Relaxed crystal structures

Zn3InAlN4 (I-4m2), relaxed in r2SCAN:
{"group": "I-4m2", "cell": {"a": 3.554, "c": 19.86}, "sites": [["Zn", "2a", 0, 0, 0], ["Zn", "4f", 0, 0.5, 0.6441], ["In", "2c", 0, 0.5, 0.25], ["Al", "2b", 0, 0, 0.5], ["N", "4e", 0, 0, 0.1864], ["N", "4f", 0, 0.5, 0.5426]]}

Zn3InAlN4 (P63mc), relaxed in r2SCAN:
{"group": "P6_3mc", "cell": {"a": 3.367, "c": 22.485}, "sites": [["N", "2a", 0, 0, 0], ["Zn", "2b", "1/3", "2/3", 0.0392], ["N", "2b", "1/3", "2/3", 0.1298], ["Al", "2a", 0, 0, 0.1467], ["Zn", "2b", "1/3", "2/3", 0.2336], ["N", "2a", 0, 0, 0.2348], ["In", "2a", 0, 0, 0.3371], ["N", "2b", "1/3", "2/3", 0.3697], ["Zn", "2b", "1/3", "2/3", 0.4572]]}

Zn3InAlN4 (Pbca), relaxed in r2SCAN:
{"group": "Pbca", "cell": {"a": 6.765, "b": 5.8, "c": 22.258}, "sites": [["N", "8c", 0.1239, 0.2502, -0.0055], ["Zn", "8c", 0.1376, 0.5678, 0.0413], ["Zn", "8c", 0.6137, 0.5981, 0.0413], ["N", "8c", 0.1537, 0.5617, 0.1317], ["N", "8c", 0.6031, 0.6086, 0.131], ["Al", "8c", 0.1316, 0.2498, 0.1567], ["In", "8c", 0.6132, 0.2482, 0.1493], ["N", "8c", 0.1258, 0.2514, 0.2438], ["Zn", "8c", 0.1248, 0.5861, 0.2513]]}

Zn3InAlN4 (Pnma), relaxed in r2SCAN:
{"group": "Pnma", "cell": {"a": 22.366, "b": 3.353, "c": 5.85}, "sites": [["N", "4c", 0.9967, 0.25, 0.2462], ["Zn", "4c", 0.0409, 0.25, 0.5741], ["Zn", "4c", 0.0416, 0.75, 0.0929], ["N", "4c", 0.1295, 0.25, 0.5536], ["N", "4c", 0.1326, 0.75, 0.1112], ["Al", "4c", 0.1555, 0.25, 0.2512], ["In", "4c", 0.1514, 0.75, 0.7521], ["N", "4c", 0.2424, 0.25, 0.249], ["Zn", "4c", 0.2518, 0.25, 0.5809]]}

Zn3InAlN4 (Pca21), relaxed in r2SCAN:
{"group": "Pca2_1", "cell": {"a": 6.745, "b": 22.342, "c": 5.804}, "sites": [["N", "4a", 0.121, 0.0065, 0.25], ["Zn", "4a", 0.128, 0.004, 0.5853], ["Al", "4a", 0.1277, 0.0941, 0.2522], ["In", "4a", 0.6197, 0.0985, 0.2602], ["N", "4a", 0.1489, 0.1145, 0.5692], ["N", "4a", 0.6035, 0.1245, 0.6136], ["In", "4a", 0.1207, 0.2166, 0.5876], ["Al", "4a", 0.6263, 0.2119, 0.5978], ["N", "4a", 0.1038, 0.2401, 0.2351], ["N", "4a", 0.6493, 0.2316, 0.2801], ["Zn", "4a", 0.1185, 0.3283, 0.2517], ["Zn", "4a", 0.6359, 0.3232, 0.2673], ["N", "4a", 0.1204, 0.3653, 0.5933], ["N", "4a", 0.6297, 0.3689, 0.5905], ["Zn", "4a", 0.1221, 0.4085, 0.9172], ["Zn", "4a", 0.6235, 0.4098, 0.9325], ["N", "4a", 0.1237, 0.499, 0.9249], ["Zn", "4a", 0.1266, 0.5008, 0.5902]]}

Zn3InAlN4 (Pna21), relaxed in r2SCAN:
{"group": "Pna2_1", "cell": {"a": 5.785, "b": 6.722, "c": 22.473}, "sites": [["N", "4a", 0.2551, 0.1316, 1.0006], ["N", "4a", 0.2514, 0.6196, -0.002], ["Zn", "4a", 0.5899, 0.1274, 0.0397], ["Zn", "4a", 0.5837, 0.6195, 0.0345], ["N", "4a", 0.5902, 0.1219, 0.135], ["N", "4a", 0.5858, 0.6233, 0.126], ["Zn", "4a", 0.2554, 0.1267, 0.1257], ["Zn", "4a", 0.2508, 0.6274, 0.1203], ["Al", "4a", 0.5882, 0.1277, 0.2211], ["In", "4a", 0.5787, 0.6205, 0.2248], ["N", "4a", 0.2713, 0.149, 0.244], ["N", "4a", 0.2258, 0.6028, 0.2547], ["In", "4a", 0.2527, 0.1216, 0.3421], ["Al", "4a", 0.2418, 0.6259, 0.3403], ["N", "4a", 0.6042, 0.1043, 0.3704], ["N", "4a", 0.5601, 0.6487, 0.3627], ["Zn", "4a", 0.5791, 0.1172, 0.4561], ["Zn", "4a", 0.5766, 0.6372, 0.4511]]}

Zn3InAlN4 (P21/c), relaxed in r2SCAN:
{"group": "P2_1/c", "cell": {"a": 11.146, "b": 6.58, "c": 5.669, "beta": 89.86}, "sites": [["In", "4e", -0.0025, 0.1253, 0.2496], ["N", "4e", 0.1193, 0.1239, 0.5812], ["N", "4e", 0.1272, 0.6247, 0.583], ["Zn", "4e", 0.2051, 0.1325, 0.9114], ["Zn", "4e", 0.2112, 0.6204, 0.9191], ["N", "4e", 0.3828, 0.1448, 0.9009], ["N", "4e", 0.397, 0.6133, 0.9292], ["Al", "4e", 0.4246, 0.134, 0.5851], ["Zn", "4e", 0.3939, 0.6115, 0.5762]]}

Zn3InAlN4 (P3m1), relaxed in r2SCAN:
{"group": "P3m1", "cell": {"a": 3.286, "c": 11.134}, "sites": [["In", "1a", 0, 0, 0], ["N", "1b", "1/3", "2/3", 0.127], ["Zn", "1c", "2/3", "1/3", 0.2084], ["N", "1c", "2/3", "1/3", 0.3962], ["Zn", "1b", "1/3", "2/3", 0.3837], ["Al", "1c", "2/3", "1/3", 0.5705], ["N", "1b", "1/3", "2/3", 0.6126], ["Zn", "1b", "1/3", "2/3", 0.7915], ["N", "1c", "2/3", "1/3", 0.8807]]}

Zn3InAlN4 (Pc), relaxed in r2SCAN:
{"group": "Pc", "cell": {"a": 11.546, "b": 6.688, "c": 5.75, "beta": 80.11}, "sites": [["N", "2a", 0, 0.8779, 0.25], ["N", "2a", -0.0013, 0.3739, 0.2403], ["Zn", "2a", 0.0776, 0.8745, 0.5522], ["Zn", "2a", 0.073, 0.3726, 0.5546], ["N", "2a", 0.2741, 0.8715, 0.4826], ["N", "2a", 0.255, 0.3731, 0.4924], ["Zn", "2a", 0.2567, 0.8782, 0.8231], ["Zn", "2a", 0.2474, 0.3765, 0.8306], ["Al", "2a", 0.4449, 0.8771, 0.4256], ["In", "2a", 0.4511, 0.371, 0.433], ["N", "2a", 0.4897, 0.8986, 0.7278], ["N", "2a", 0.5138, 0.3532, 0.7635], ["In", "2a", 0.6843, 0.8702, 0.6835], ["Al", "2a", 0.6843, 0.377, 0.6905], ["N", "2a", 0.7397, 0.8527, 0.0207], ["N", "2a", 0.7315, 0.4011, 0.9889], ["Zn", "2a", 0.9105, 0.8729, 0.9447], ["Zn", "2a", 0.9053, 0.3825, 0.9461]]}

Zn3InAlN4 (Pc), relaxed in r2SCAN:
{"group": "Pc", "cell": {"a": 22.494, "b": 6.715, "c": 5.783, "beta": 90.09}, "sites": [["N", "2a", 0.001, 0.8784, 0.253], ["N", "2a", 1.0004, 0.3719, 0.2483], ["Zn", "2a", 0.0407, 0.8778, 0.5832], ["Zn", "2a", 0.0366, 0.3719, 0.5858], ["N", "2a", 0.136, 0.8731, 0.5876], ["N", "2a", 0.1281, 0.3741, 0.584], ["Zn", "2a", 0.1269, 0.8757, 0.2528], ["Zn", "2a", 0.1222, 0.3763, 0.2494], ["Al", "2a", 0.222, 0.8786, 0.5871], ["In", "2a", 0.227, 0.3695, 0.5785], ["N", "2a", 0.2458, 0.9004, 0.2718], ["N", "2a", 0.2554, 0.3512, 0.2239], ["In", "2a", 0.344, 0.8753, 0.2583], ["Al", "2a", 0.3403, 0.3751, 0.2415], ["N", "2a", 0.375, 0.8514, 0.6077], ["N", "2a", 0.361, 0.397, 0.5616], ["Al", "2a", 0.4595, 0.8748, 0.5909], ["In", "2a", 0.4598, 0.374, 0.5756], ["N", "2a", 0.4794, 0.8959, 0.2701], ["N", "2a", 0.4926, 0.3552, 0.2282], ["In", "2a", 0.5781, 0.8695, 0.2524], ["Al", "2a", 0.5776, 0.377, 0.2434], ["N", "2a", 0.6063, 0.8554, 0.6045], ["N", "2a", 0.6004, 0.3988, 0.5611], ["Zn", "2a", 0.6922, 0.8709, 0.5863], ["Zn", "2a", 0.6885, 0.3839, 0.5732], ["N", "2a", 0.7348, 0.8731, 0.2487], ["N", "2a", 0.7372, 0.3777, 0.2496], ["Zn", "2a", 0.7734, 0.8739, 0.9196], ["Zn", "2a", 0.7742, 0.3737, 0.9112], ["N", "2a", 0.8663, 0.8747, 0.9165], ["N", "2a", 0.8671, 0.3744, 0.9164], ["Zn", "2a", 0.8622, 0.8754, 0.2507], ["Zn", "2a", 0.8615, 0.3756, 0.251], ["Zn", "2a", 0.9545, 0.8769, 0.9123], ["Zn", "2a", 0.9549, 0.3721, 0.9227]]}
